Relaxed structures: amorphous In65Zn18Ga11Si6 oxide

A learned potential made each cell by melting and quenching, and DFT then relaxed it at 0 K.

A cell of the glass, with its volume free (Ga5In27O59Si2Zn7), relaxed in r2SCAN+rVV10:
100
Lattice="10.8932 0 0 0 10.8932 0 0 0 10.8932" pbc="T T T"
O 5.901 1.421 0.19
Zn 3.326 7.242 0.226
O 3.155 0.488 0.428
Zn 5.913 5.194 0.502
O 5.287 7.078 0.567
In 0.639 8.414 0.644
O 2.417 3.172 0.825
O 7.701 4.082 0.756
O 1.602 6.263 0.766
O 6.922 9.794 0.926
In 1.272 1.287 1.01
O 10.217 4.393 1.475
O 0.374 10.339 1.522
O 9.629 1.687 1.616
In 8.675 10.742 1.59
In 5.006 0.223 1.698
Si 8.685 4.891 1.812
O 8.332 6.477 1.812
Zn 6.559 2.795 1.898
In 6.226 8.158 2.044
O 5.369 4.291 2.206
O 2.607 7.767 2.249
O 10.871 7.353 2.42
In 3.418 3.745 2.544
Si 1.459 6.635 2.65
O 7.034 1.097 2.689
O 4.842 9.474 2.844
O 4.319 1.729 3.027
O 1.752 5.064 3.015
O 1.298 1.772 3.108
In 10.323 2.885 3.156
O 8.418 4.106 3.234
Ga 9.094 7.552 3.22
O 9.262 9.48 3.233
In 0.444 10.58 3.59
O 7.201 7.879 3.813
In 3.272 8.691 3.937
O 9.9 1.062 4.448
O 1.543 7.088 4.484
O 2.351 10.412 4.478
In 6.463 1.352 4.63
In 2.976 1.519 4.678
O 3.187 3.67 4.657
O 9.357 6.673 4.823
O 4.425 7.383 4.941
O 10.673 3.882 4.962
In 1.668 5.026 5.223
In 8.539 4.722 5.251
O 6.524 5.449 5.321
Ga 6.249 7.279 5.262
In 8.953 10.242 5.295
O 0.042 9.513 5.475
O 6.935 10.408 5.493
O 7.666 2.727 5.725
In 4.951 4.207 5.689
O 4.83 1.94 5.789
Zn 10.716 2.098 5.874
In 10.819 7.497 6.036
O 1.615 1.467 6.342
O 3.42 5.462 6.597
Zn 1.422 10.362 6.658
O 0.621 5.74 6.892
In 3.79 7.56 6.974
O 5.976 7.946 7.026
O 9.288 0.173 7.21
O 8.639 5.153 7.325
O 2.961 9.389 7.298
Zn 6.661 9.791 7.31
In 8.207 1.862 7.549
Zn 5.029 1.811 7.707
O 10.31 2.826 7.656
O 5.535 3.92 7.722
O 9.925 8.163 7.789
Ga 10.428 4.678 7.922
O 6.499 0.698 8.202
Ga 7.155 4.642 8.39
In 1.284 2.02 8.456
In 3.665 4.872 8.609
O 3.413 1.512 8.726
O 0.927 10.818 8.709
O 1.782 4.062 8.886
In 9.795 9.997 8.942
O 4.02 6.895 8.987
O 7.547 9.136 9.008
O 7.85 3.11 9.128
In 9.034 7.07 9.309
In 3.024 10.217 9.342
In 5.862 7.843 9.419
O 7.13 6.124 9.515
O 10.175 5.305 9.642
O 5.053 9.767 9.735
Ga 6.725 10.747 10
O 8.595 0.478 10.262
O 4.652 4.248 10.294
O 0.261 2.372 10.361
O 2.253 8.631 10.357
In 4.054 2.313 10.57
O 9.742 8.595 10.575
In 9.072 2.56 10.68
In 0.902 4.501 10.835

A cell of the glass, with its volume free (Ga4In26O59Si3Zn8), relaxed in r2SCAN+rVV10:
100
Lattice="10.7889 0 0 0 10.7889 0 0 0 10.7889" pbc="T T T"
In 0.108 0.413 0.123
O 4.745 6.872 0.139
O 7.446 7.378 0.218
O 9.033 9.61 0.344
O 1.914 10.243 0.34
O 4.726 9.263 0.38
O 9.58 2.074 0.502
O 10.005 7.007 0.621
In 7.603 2.822 0.696
Si 8.767 8.029 0.863
In 5.279 0.461 1.019
Zn 9.782 4.92 0.966
Zn 6.23 5.817 1.008
In 2.15 3.227 1.203
In 1.212 7.032 1.469
Si 4.374 8.027 1.494
O 0.778 4.75 1.691
O 3.653 1.64 1.856
O 3.185 6.962 1.998
O 6.237 2.129 2.138
Zn 8.245 10.27 2.087
O 8.545 4.093 2.21
In 2.27 10.778 2.334
O 0.918 1.692 2.374
O 5.63 7.451 2.469
O 8.598 8.261 2.48
Zn 9.857 2.539 2.558
O 5.739 4.644 2.553
O 0.792 9.039 2.702
O 3.776 9.253 2.696
O 6.399 10.309 2.72
Ga 4.639 2.971 2.857
O 3.091 4.101 3.096
O 8.927 0.848 3.227
In 4.285 5.823 3.526
O 1.015 6.673 3.635
Zn 1.117 4.727 3.737
In 10.019 7.641 3.882
In 6.774 1.246 3.999
In 7.517 4.754 3.953
In 5.541 8.843 4.074
O 10.476 3.468 4.298
In 2.211 8.521 4.258
O 2.187 0.152 4.468
In 0.8 1.753 4.618
O 4.913 2.218 4.574
Zn 9.264 10.43 4.75
O 8.977 6.019 4.802
O 3.906 7.399 4.845
O 5.823 5.319 5.141
O 7.503 2.985 5.178
O 9.478 8.732 5.521
O 4.899 10.245 5.464
O 7.57 0.173 5.565
O 2.271 2.638 5.825
O 1.322 5.1 5.824
In 3.559 0.916 5.927
O 6.471 7.986 5.894
O 10.334 0.736 5.975
O 1.445 8.802 6.13
In 5.602 3.478 6.232
In 10.041 4.899 6.296
Si 2.301 4.081 6.61
O 3.842 4.594 6.633
In 4.818 6.652 6.629
In 8.462 1.79 6.728
In 8.41 7.482 6.79
In 6.298 9.847 6.961
O 9.884 3.116 7.316
O 8.216 5.529 7.386
In 0.591 10.402 7.391
O 4.672 1.978 7.458
Ga 1.48 7.596 7.522
O 10.592 6.728 7.569
O 2.429 0.554 7.82
O 3.098 6.823 7.875
O 7.247 0.602 8.028
O 6.834 3.184 8.087
O 1.789 3.851 8.153
O 4.813 9.137 8.33
O 7.699 8.746 8.393
O 5.712 6.092 8.5
Ga 7.198 4.89 8.767
O 1.276 8.98 8.786
O 10.093 0.56 8.926
Ga 5.961 1.627 8.895
In 3.036 2.329 8.996
In 10.531 2.905 9.24
Zn 10.723 6.219 9.435
In 3.144 9.904 9.378
Zn 8.336 10.449 9.382
In 3.44 5.735 9.635
In 6.017 7.978 9.567
O 4.414 0.947 9.865
O 9.662 4.665 9.857
O 1.345 2.13 10.308
O 1.628 6.514 10.284
O 6.946 1.045 10.52
O 3.571 3.847 10.458
O 6.918 4.513 10.548

A cell of the glass, with its volume free (Ga5In27O59Si2Zn7), relaxed in r2SCAN+rVV10:
100
Lattice="10.7826 0 0 0 10.7826 0 0 0 10.7826" pbc="T T T"
O 8.297 3.627 0.09
Si 0.849 3.313 0.33
O 0.466 4.906 0.44
O 6.558 10.481 0.439
O 3.669 0.138 0.539
In 4.442 3.69 0.924
Zn 10.047 0.537 0.952
O 2.322 3.085 1
O 2.809 7.802 1.03
O 10.69 2.375 1.253
In 7.231 8.423 1.334
O 1.019 10.433 1.361
In 2.039 5.77 1.537
Si 7.914 3.561 1.678
O 7.893 1.908 1.873
O 0.082 7.031 1.908
In 5.234 0.323 1.98
O 6.419 4.144 1.96
O 4.041 5.533 1.97
In 2.39 1.21 2.084
O 9.032 9.982 2.157
O 4.313 2.224 2.515
In 0.119 8.988 2.599
O 5.67 9.015 2.619
O 8.973 4.292 2.682
In 3.634 8.312 2.821
O 7.316 6.941 3.101
Zn 10.53 3.136 3.207
In 5.58 5.508 3.314
O 3.396 10.371 3.272
O 1.279 4.61 3.404
In 8.124 0.467 3.579
O 6.1 0.732 3.802
O 1.305 1.841 3.808
Zn 0.599 6.302 3.841
O 1.78 7.939 3.886
In 8.481 5.602 4.333
O 4.587 7.134 4.334
O 9.446 1.779 4.433
In 5.502 2.606 4.591
In 6.355 8.332 4.581
O 4.083 4.303 4.668
O 10.631 9.582 4.66
O 6.691 4.474 4.865
In 2.271 3.273 5.007
Ga 3.852 10.748 5.005
O 7.829 9.745 5.146
O 10.211 6.71 5.279
In 0.273 0.775 5.402
O 9.57 4.235 5.499
O 3.828 1.705 5.587
Ga 1.399 8.766 5.562
In 3.541 5.989 5.8
O 7.515 6.993 5.896
O 5.078 9.621 5.86
O 2.191 10.423 5.899
In 9.214 8.402 6.016
O 6.785 1.724 6.1
In 8.569 2.629 6.338
O 1.916 4.801 6.516
O 2.548 7.668 6.595
O 1.172 2.211 6.742
Zn 6.469 5.463 6.678
In 6.924 10.564 7.003
O 9.683 0.809 7.123
In 10.491 5.21 7.058
O 0.287 8.629 7.15
O 4.902 6.398 7.306
In 2.743 1.094 7.608
In 4.311 8.493 7.581
O 8.474 9.147 7.833
O 6.801 4.004 7.91
O 3.811 2.876 8.125
O 9.609 3.421 8.059
Ga 1.475 7.647 8.292
Ga 10.709 1.899 8.424
O 6.055 9.117 8.448
O 6.488 1.065 8.646
Ga 5.597 2.748 8.55
In 2.474 4.422 8.619
O 3.72 10.382 8.558
O 0.856 5.941 8.662
O 8.921 6.177 8.754
In 10.133 9.934 8.752
O 1.102 0.364 8.916
In 7.427 7.689 9.087
Zn 8.243 4.397 9.161
O 3.085 7.931 9.218
O 1.037 3.025 9.515
Zn 5.247 10.541 9.735
O 0.531 8.47 9.814
O 9.425 0.839 9.907
O 3.408 5.12 10.304
O 5.646 2.647 10.418
In 2.289 9.653 10.404
In 7.512 1.491 10.516
In 10.245 6.707 10.537
Zn 4.236 6.887 10.541
O 6.086 7.269 10.691
O 8.73 8.137 10.728

A cell of the glass, with its volume free (Ga4In26O58Si3Zn7), relaxed in r2SCAN+rVV10:
98
Lattice="10.7546 0 0 0 10.7546 0 0 0 10.7546" pbc="T T T"
O 5.971 1.11 0.192
O 7.094 4.116 0.225
In 0.529 2.276 0.575
In 0.578 7.025 0.684
O 6.443 8.845 0.897
O 3.841 10.384 0.875
O 2.6 2.905 1.019
O 9.116 10.018 1.212
O 10.467 4.048 1.257
In 7.613 0.655 1.36
O 9.276 6.476 1.463
O 1.145 8.838 1.756
O 4.54 5.167 1.948
In 6.192 3.758 2.044
In 8.076 8.115 1.966
In 2.595 4.638 2.176
O 0.972 1.169 2.318
O 8.034 2.412 2.384
In 5.048 9.456 2.53
O 1.186 6.113 2.586
In 2.999 1.597 2.659
In 10.6 10.249 2.803
O 4.966 2.352 2.863
In 9.95 5.181 3.029
O 3.826 7.856 2.953
O 6.673 10.712 3.112
In 5.272 6.417 3.47
O 9.361 8.622 3.525
O 6.834 4.986 3.592
O 6.576 8.052 3.558
In 1.944 8.044 3.654
O 3.87 0.12 3.856
Si 8.689 2.218 3.88
O 9.918 3.298 3.944
O 2.371 3.397 4.028
O 9.381 0.766 4.143
Zn 7.593 9.55 4.509
O 1.019 9.805 4.545
In 5.645 1.287 4.562
O 9.298 5.863 4.842
O 7.49 2.429 4.953
Zn 6.535 4.154 5.323
In 0.652 2.992 5.364
O 4.467 5.859 5.354
In 9.917 7.765 5.381
Zn 2.663 10.633 5.389
O 1.196 7.293 5.453
Zn 10.375 0.1 5.866
O 5.034 2.966 5.883
In 3.31 4.217 5.882
O 6.244 10.435 5.854
O 3.594 8.921 6.028
O 8.931 9.51 6.02
O 1.252 1.157 6.21
O 1.324 4.689 6.394
Zn 5.547 6.83 6.529
O 9.772 3.129 6.682
In 9.011 5.038 6.768
O 6.88 5.342 6.902
O 3.923 0.674 7.016
In 2.069 8.092 7.131
Ga 4.861 9.788 7.086
O 9.757 6.918 7.335
In 7.725 10.55 7.406
O 5.998 8.309 7.509
Ga 4.892 2.204 7.642
O 3.018 3.136 7.821
O 9.667 0.63 7.888
O 6.625 1.433 8.053
In 2.018 1.12 8.237
O 2.792 6.449 8.178
Ga 9.602 2.432 8.425
O 2.007 9.681 8.444
In 1.374 4.68 8.493
O 8.542 4.002 8.779
In 6.529 5.104 9.034
Ga 9.388 7.516 9.005
O 8.218 9.216 9.008
O 5.327 3.448 9.053
O 0.559 2.839 9.163
O 5.014 9.906 9.246
In 6.354 8.285 9.643
O 3.674 1.341 9.659
Zn 7.044 2.376 9.73
O 10.716 5.858 9.715
Si 3.394 6.432 9.721
O 5.017 6.54 9.662
O 7.865 6.635 9.713
In 9.751 10.429 9.901
O 10.624 8.485 10.01
Zn 3.678 3.274 10.098
O 0.929 0.499 10.242
O 2.781 5.006 10.243
O 8.896 1.633 10.34
Si 4.687 0.292 10.362
In 2.053 9.537 10.622
In 9.066 4.857 10.694
O 2.652 7.526 10.654

A cell of the glass, with its volume free (Ga5In27O60Si2Zn8), relaxed in r2SCAN+rVV10:
102
Lattice="10.9267 0 0 0 10.9267 0 0 0 10.9267" pbc="T T T"
O 7.36 5.086 0.426
O 4.831 7.377 0.381
In 5.642 9.321 0.795
In 8.05 1.008 0.866
O 8.884 2.964 0.9
O 4.819 0.245 1.127
Ga 2.787 0.481 1.211
In 10.874 3.306 1.181
O 10.734 5.456 1.204
Si 1.577 8.46 1.156
O 2.691 9.595 1.231
Zn 8.495 8.581 1.473
O 6.372 2.319 1.6
O 1.005 1.304 1.651
O 2.116 4.119 1.673
O 7.403 10.131 1.656
Zn 10.638 10.776 1.734
O 2.276 7.162 1.919
O 0.166 8.878 1.919
In 7.379 4.048 2.198
Ga 1.247 5.67 2.348
In 4.372 6.84 2.391
O 5.55 8.48 2.734
O 9.271 0.815 2.812
In 5.29 1.315 3.022
O 5.881 5.429 2.99
O 8.638 7.522 2.992
O 3.25 0.945 3.094
In 1.938 2.555 3.218
O 0.024 3.511 3.44
O 8.362 4.393 4.004
O 0.719 6.368 4.004
In 10.242 8.201 4.049
Zn 8.053 0.155 4.166
Zn 10.029 1.955 4.218
O 3.678 6.408 4.294
In 7.422 6.475 4.252
Ga 5.371 9.198 4.399
O 6.121 0.006 4.462
O 5.876 2.82 4.503
O 2.992 3.566 4.652
In 4.725 4.663 4.807
O 0.893 9.263 4.762
O 3.641 9.266 4.823
O 0.926 1.277 4.889
In 10.369 4.948 4.94
Zn 2.541 10.811 4.873
In 2.294 7.721 5.119
O 9.163 9.829 5.207
O 6.405 8.026 5.404
O 8.516 1.772 5.534
O 9.335 6.8 5.481
Ga 7.56 3.532 5.643
O 6.545 5.282 5.799
Zn 5.41 1.389 5.973
O 3.568 1.01 6.21
In 10.868 10.742 6.249
In 2.171 2.643 6.301
Zn 7.797 9.129 6.349
O 9.177 4.3 6.606
O 1.045 4.516 6.557
O 6.438 2.683 7.113
O 4.13 5.307 7.054
O 2.039 7.309 7.135
O 1.742 10.108 7.088
In 5.78 6.823 7.205
O 6.599 10.531 7.298
Ga 2.339 5.57 7.546
In 9.042 6.324 7.511
O 0.69 1.717 7.578
In 7.917 1.265 7.734
O 7.687 7.846 7.811
O 9.471 10.661 7.986
Zn 5.054 3.809 8.106
O 4.881 8.519 8.062
O 3.219 2.836 8.216
In 10.817 3.714 8.191
In 2.789 0.647 8.302
O 10.374 7.794 8.509
Si 5.663 9.86 8.517
O 6.548 5.291 8.598
In 1.363 8.709 8.587
O 9.261 2.424 8.79
O 4.664 0.117 9.045
O 9.569 5.148 9.193
O 1.592 5.23 9.199
In 8.765 9.126 9.321
In 10.776 0.933 9.48
O 1.504 10.596 9.692
O 6.668 9.603 9.809
O 7.076 1.777 9.882
In 8.071 3.772 9.909
O 0.556 2.879 10.151
In 2.56 3.681 10.247
O 4.677 3.998 10.222
In 5.733 5.832 10.41
In 10.535 6.569 10.395
In 5.161 1.791 10.585
O 1.256 7.903 10.582
O 3.121 1.759 10.834
O 8.828 7.721 10.798
O 9.601 10.795 10.857

A cell of the glass, with its volume free (Ga4In26O58Si3Zn7), relaxed in r2SCAN+rVV10:
98
Lattice="10.775 0 0 0 10.775 0 0 0 10.775" pbc="T T T"
In 3.506 8.77 0.207
O 9.92 5.508 0.447
In 8.489 1.212 0.645
In 1.383 1.252 0.624
Zn 8.852 7.013 0.558
O 1.746 7.23 0.743
Zn 5.596 0.223 0.942
O 2.029 10.051 0.905
O 5.341 4.29 1.112
O 4.362 6.963 1.069
O 9.822 8.765 1.078
O 7.252 7.848 1.284
O 8.128 3.377 1.451
O 10.331 0.931 1.703
In 3.75 3.077 1.716
O 1.545 4.427 1.717
O 7.399 0.108 2.009
In 9.942 4.364 2.092
In 0.842 8.753 2.091
O 4.649 9.507 2.248
In 2.706 6.123 2.297
O 4.977 1.505 2.36
Zn 6.606 4.009 2.603
In 5.682 7.637 2.648
O 2.165 1.813 2.678
In 8.386 9.205 2.667
In 3.573 0.247 3.299
Zn 6.558 1.105 3.425
O 1.12 7.065 3.464
O 10.384 3.037 3.609
O 3.502 4.356 3.559
O 6.368 5.654 3.616
O 9.362 5.668 3.727
O 1.873 9.926 3.749
In 0.116 0.745 3.754
O 3.961 7.11 3.787
O 10.048 9.535 3.896
In 1.656 3.484 4.056
O 7.329 8.055 4.098
O 6.856 2.81 4.285
Ga 7.806 6.289 4.783
In 2.512 8.168 4.78
O 7.092 10.639 4.788
Ga 10.759 6.399 4.882
In 8.863 3.299 5.035
In 4.712 5.487 4.984
O 4.478 1.057 5.179
O 9.334 1.268 5.238
O 1.349 1.761 5.296
O 0.943 4.906 5.482
Si 8.096 0.459 5.918
Ga 5.733 2.328 5.904
Zn 6.854 8.878 5.863
Zn 9.975 8.921 5.873
O 7.981 4.797 6.002
O 9.25 7.045 5.983
O 0.903 7.886 6
O 6.194 6.893 6.224
O 3.411 9.192 6.329
O 5.178 4.005 6.371
O 3.45 6.393 6.481
Ga 4.147 0.084 6.746
O 8.558 9.915 6.736
O 7.259 1.55 6.832
Si 1.502 1.824 6.908
O 2.475 3.077 7.323
In 2.037 5.181 7.329
O 5.721 9.737 7.304
O 2.216 0.443 7.435
O 0.048 2.127 7.607
In 6.555 5.214 7.562
In 4.646 7.848 7.594
In 1.709 9.094 7.722
O 4.842 1.461 7.829
In 9.458 6.59 8.105
O 10.597 8.643 8.179
O 0.479 5.709 8.512
In 6.449 0.423 8.804
O 8.176 5.032 8.827
In 3.84 2.879 8.987
O 3.092 8.268 8.973
O 5.6 4.07 9.107
O 5.793 6.907 9.059
Si 10.496 2.071 9.213
O 2.978 4.884 9.452
O 8.508 7.744 9.536
O 8.94 2.288 9.57
O 0.139 0.543 9.706
In 9.773 9.491 9.803
O 7.975 10.391 9.987
O 0.658 3.019 10.147
Zn 6.754 8.445 10.144
In 7.383 3.654 10.197
O 5.282 9.773 10.225
In 4.76 5.628 10.325
O 6.468 1.726 10.506
In 1.096 5.252 10.466
O 3.264 2.002 10.757
